Relaxed structures: P42/mnm MoO2(101) on P-6m2 WC(10-10)

3 cells of MoO2(101) on 10 of WC(10-10), with [10-1] along [0001]; the film is strained by +1.0% and −1.4% in the plane and +0.5% along its normal. The learned potential PET-MAD placed the film on the substrate, for up to three pairs of terminations. DFT then relaxed up to 6 Å on each side of the interface, with the rest of the substrate held and the rest of the film rigid, and the same atoms of each slab alone.

The interface (50 C, 30 Mo, 60 O and 50 W atoms), relaxed in r2SCAN+rVV10:
190
Lattice="5.6658 0 0 0 14.5245 0 0 0 38.4" pbc="T T F"
W 2.83 0 7.698
W 5.663 0 7.698
W 2.83 2.905 7.698
W 5.663 2.905 7.698
W 2.83 5.809 7.698
W 5.663 5.809 7.698
W 2.83 8.714 7.698
W 5.663 8.714 7.698
W 2.83 11.619 7.698
W 5.663 11.619 7.698
C 1.413 1.452 8.424
C 4.246 1.452 8.424
C 1.413 4.357 8.424
C 4.246 4.357 8.424
C 1.413 7.262 8.424
C 4.246 7.262 8.424
C 1.413 10.167 8.424
C 4.246 10.167 8.424
C 1.413 13.072 8.424
C 4.246 13.072 8.424
W 2.831 1.452 10.129
W 5.664 1.452 10.129
W 2.831 4.357 10.129
W 5.664 4.357 10.129
W 2.831 7.262 10.129
W 5.664 7.262 10.129
W 2.831 10.167 10.129
W 5.664 10.167 10.129
W 2.831 13.072 10.129
W 5.664 13.072 10.129
C 1.411 0 10.985
C 4.244 0 10.985
C 1.411 2.905 10.985
C 4.244 2.905 10.985
C 1.411 5.81 10.985
C 4.244 5.81 10.985
C 1.411 8.715 10.985
C 4.244 8.715 10.985
C 1.411 11.62 10.985
C 4.244 11.62 10.985
W 0 0 12.659
W 2.833 0 12.659
W 0 2.905 12.659
W 2.833 2.905 12.659
W 0 5.81 12.659
W 2.833 5.81 12.659
W 0 8.715 12.659
W 2.833 8.715 12.659
W 0 11.62 12.659
W 2.833 11.62 12.659
C 1.416 1.452 13.498
C 4.249 1.452 13.498
C 1.416 4.357 13.498
C 4.249 4.357 13.498
C 1.416 7.262 13.498
C 4.249 7.262 13.498
C 1.416 10.167 13.498
C 4.249 10.167 13.498
C 1.416 13.072 13.498
C 4.249 13.072 13.498
W 2.829 13.073 15.148
W 0.001 1.459 15.173
W 2.835 1.457 15.167
W 0.003 4.348 15.185
W 2.834 4.348 15.173
W 0.004 7.267 15.191
W 2.835 7.268 15.184
W 0 10.161 15.179
W 2.831 10.16 15.18
W 5.663 13.074 15.15
C 1.407 0.009 15.976
C 4.248 0.001 15.967
C 1.415 2.903 16.047
C 4.257 2.893 16.044
C 1.42 5.805 16.003
C 4.261 5.802 15.973
C 1.411 11.622 15.975
C 4.24 11.617 15.979
C 1.418 8.723 16.075
C 4.25 8.722 16.059
W 2.835 0.002 17.619
W 5.655 0 17.644
W 2.856 5.823 17.643
W 5.664 11.64 17.636
W 2.81 11.653 17.649
W 2.849 2.89 17.693
W 0.003 5.8 17.697
W 5.656 2.884 17.779
W 0.004 8.725 17.78
W 2.825 8.742 17.778
C 4.261 7.181 18.243
C 4.243 4.407 18.35
C 4.212 13.169 18.343
C 1.426 7.223 18.392
C 1.376 13.012 18.351
C 4.218 1.317 18.457
C 1.438 1.457 18.513
C 1.543 4.337 18.496
C 4.251 10.218 18.475
C 1.402 10.342 18.456
O 2.179 3.825 19.675
O 5.58 8.38 19.927
O 2.789 8.592 19.944
O 5.432 3.186 19.982
Mo 1.352 12.003 20.239
Mo 4.181 14.324 20.194
Mo 4.223 4.894 20.296
Mo 1.201 2.034 20.391
Mo 1.416 7.114 20.364
Mo 4.248 9.802 20.381
O 5.41 12.926 20.414
O 2.554 13.479 20.396
O 2.925 1.507 21.088
O 0.113 0.779 21.239
O 0.193 5.741 21.151
O 3.007 6.189 21.191
O 0.188 10.538 21.227
O 3.074 11.064 21.218
O 1.389 3.292 22.241
O 4.191 3.828 22.165
O 1.411 8.135 22.205
O 4.252 8.588 22.276
O 1.327 12.893 22.413
O 4.148 13.53 22.414
Mo 3.069 2.396 22.969
Mo 0.244 4.703 22.974
Mo 3.092 7.21 22.991
Mo 0.249 9.536 23.005
Mo 3.067 12.077 23.014
Mo 0.222 14.325 23.029
O 1.8 0.95 23.553
O 4.63 1.295 23.566
O 1.788 5.805 23.569
O 4.631 6.093 23.576
O 1.819 10.615 23.582
O 4.636 10.947 23.581
O 2.635 3.39 24.622
O 5.464 3.68 24.619
O 2.637 8.223 24.629
O 5.473 8.508 24.636
O 2.624 13.055 24.684
O 5.454 13.372 24.695
Mo 4.208 2.32 25.209
Mo 1.376 4.741 25.208
Mo 4.208 7.162 25.209
Mo 1.376 9.582 25.208
Mo 4.208 12.003 25.209
Mo 1.376 14.424 25.208
O 3.04 0.874 25.961
O 0.207 1.341 25.967
O 3.04 5.715 25.961
O 0.207 6.183 25.967
O 3.04 10.557 25.961
O 0.207 11.024 25.967
O 4.25 3.309 26.983
O 1.417 3.749 26.98
O 4.25 8.15 26.983
O 1.417 8.591 26.98
O 4.25 12.992 26.983
O 1.417 13.432 26.98
Mo 0.245 2.381 27.753
Mo 3.078 4.673 27.752
Mo 0.245 7.223 27.753
Mo 3.078 9.515 27.752
Mo 0.245 12.064 27.753
Mo 3.078 14.356 27.752
O 4.635 0.983 28.323
O 1.801 1.232 28.319
O 4.635 5.825 28.323
O 1.801 6.073 28.319
O 4.635 10.666 28.323
O 1.801 10.915 28.319
O 2.71 3.636 29.449
O 2.71 8.477 29.449
O 2.71 13.319 29.449
O 5.545 3.421 29.456
O 5.545 8.263 29.456
O 5.545 13.104 29.456
Mo 4.228 0.054 29.932
Mo 1.393 2.155 29.93
Mo 4.228 4.896 29.932
Mo 1.393 6.997 29.93
Mo 4.228 9.737 29.932
Mo 1.393 11.838 29.93
O 0.136 1.012 30.678
O 2.97 1.204 30.675
O 0.136 5.854 30.678
O 2.97 6.045 30.675
O 0.136 10.695 30.678
O 2.97 10.887 30.675

The strained slab of P42/mnm MoO2(101) alone (30 Mo and 60 O atoms), relaxed in r2SCAN+rVV10:
90
Lattice="5.6658 0 0 0 14.5245 0 0 0 24" pbc="T T F"
O 5.539 3.392 6.674
O 2.707 3.499 6.674
O 5.539 8.235 6.674
O 2.706 8.342 6.673
O 5.539 13.077 6.674
O 2.706 13.183 6.673
Mo 1.302 2.338 7.224
Mo 4.135 4.553 7.224
Mo 1.302 7.18 7.224
Mo 4.135 9.395 7.224
Mo 1.302 12.022 7.224
Mo 4.135 14.237 7.224
O 0.315 0.84 7.88
O 3.148 1.212 7.88
O 0.315 5.682 7.881
O 3.148 6.052 7.881
O 0.315 10.524 7.881
O 3.148 10.895 7.88
O 1.44 3.235 8.941
O 4.272 3.657 8.942
O 1.44 8.076 8.942
O 4.272 8.499 8.942
O 1.439 12.918 8.942
O 4.272 13.34 8.941
Mo 3.092 2.234 9.715
Mo 0.259 4.658 9.715
Mo 3.092 7.076 9.715
Mo 0.259 9.5 9.715
Mo 3.092 11.917 9.715
Mo 0.259 14.341 9.715
O 1.839 0.877 10.279
O 4.672 1.173 10.279
O 1.839 5.719 10.279
O 4.672 6.015 10.279
O 1.839 10.561 10.279
O 4.672 10.857 10.279
O 2.658 3.303 11.329
O 5.49 3.589 11.329
O 2.658 8.144 11.329
O 5.49 8.43 11.329
O 2.658 12.986 11.329
O 5.49 13.272 11.329
Mo 4.229 2.236 11.912
Mo 1.396 4.657 11.912
Mo 4.229 7.078 11.912
Mo 1.396 9.498 11.912
Mo 4.229 11.919 11.912
Mo 1.396 14.34 11.912
O 3.06 0.79 12.664
O 0.227 1.257 12.671
O 3.06 5.631 12.664
O 0.227 6.099 12.671
O 3.06 10.473 12.664
O 0.227 10.94 12.671
O 4.271 3.225 13.686
O 1.438 3.665 13.684
O 4.271 8.066 13.686
O 1.438 8.506 13.684
O 4.271 12.908 13.686
O 1.438 13.348 13.684
Mo 0.266 2.297 14.457
Mo 3.098 4.589 14.456
Mo 0.266 7.139 14.457
Mo 3.098 9.43 14.456
Mo 0.266 11.98 14.457
Mo 3.098 14.272 14.456
O 4.655 0.899 15.027
O 1.822 1.147 15.022
O 4.655 5.74 15.027
O 1.822 5.989 15.022
O 4.655 10.582 15.027
O 1.822 10.83 15.022
O 5.565 3.337 16.159
O 2.731 3.551 16.152
O 5.565 8.178 16.159
O 2.731 8.393 16.152
O 5.565 13.02 16.159
O 2.731 13.234 16.152
Mo 1.413 2.071 16.633
Mo 4.248 4.812 16.635
Mo 1.413 6.912 16.633
Mo 4.248 9.653 16.635
Mo 1.413 11.754 16.633
Mo 4.248 14.495 16.635
O 0.156 0.928 17.382
O 2.99 1.119 17.378
O 0.156 5.77 17.382
O 2.99 5.961 17.378
O 0.156 10.611 17.382
O 2.99 10.803 17.378
